Relaxed structures from a DFT study of one Pt atom on free-standing graphene with a divacancy whose 4 rim atoms are replaced by O

They can include metastable forms and reference structures, such as a clean host or a free molecule. Learned potentials proposed many of the starting structures, and made any amorphous part.

A slab (C66O4Pt), relaxed in r2SCAN+rVV10:
71
Lattice="14.7285 0 0 -7.3642 12.7552 0 0 0 14" pbc="T T F"
O 8.511 10.57 5.547
C -5.573 10.29 6.576
O 1.863 0.418 6.829
C -4.339 11.065 6.93
C -4.308 12.467 6.933
C 4.279 0.394 7.043
C 1.828 1.782 6.979
C 3.045 2.504 7.043
O -0.602 1.813 7.119
C 4.288 1.808 7.064
C 0.606 2.483 7.066
C 5.512 2.502 7.134
C 0.608 3.9 7.11
C 3.049 3.915 7.105
C -0.62 4.616 7.147
C 1.824 4.617 7.114
C 1.812 6.036 7.148
C -1.887 8.174 7.142
C -3.116 8.893 7.102
C 9.153 8.875 7.115
C -3.115 10.327 7.069
C -1.877 11.011 7.125
C -1.863 12.425 7.113
C 6.735 0.375 7.169
C 6.747 1.787 7.176
C 7.981 2.49 7.224
C 12.932 2.482 7.207
C -1.84 3.889 7.185
C 5.512 3.919 7.167
C 7.973 3.906 7.23
C 10.437 3.881 7.242
C 4.282 4.621 7.151
C 6.739 4.622 7.218
C 9.199 4.606 7.238
C 11.652 4.6 7.22
C -3.091 6.027 7.206
C -0.639 6.03 7.155
C 4.273 6.036 7.186
C 6.729 6.036 7.25
C 9.187 6.031 7.236
C -1.873 6.745 7.168
C 0.587 6.743 7.155
C 3.038 6.739 7.184
C 5.498 6.742 7.233
C 10.406 6.744 7.221
C -4.344 8.171 7.155
C 0.577 8.159 7.176
C 3.03 8.152 7.236
C -0.651 8.876 7.16
C 1.803 8.86 7.219
C -0.648 10.292 7.171
C 1.804 10.278 7.249
C 0.581 10.997 7.213
C 0.598 12.415 7.219
C 9.194 0.361 7.267
C 11.728 1.724 7.3
C 9.218 1.775 7.26
C 10.466 2.459 7.269
C 7.954 6.754 7.261
C 5.486 8.161 7.314
C 7.937 8.173 7.282
C 4.253 8.852 7.317
C 3.027 10.972 7.327
C 3.051 12.392 7.34
C 11.654 0.296 7.407
C 4.245 10.263 7.388
C 6.691 8.883 7.453
C 5.451 10.959 7.585
O 5.429 12.342 7.599
C 6.656 10.271 7.804
Pt 8.301 10.986 8.453
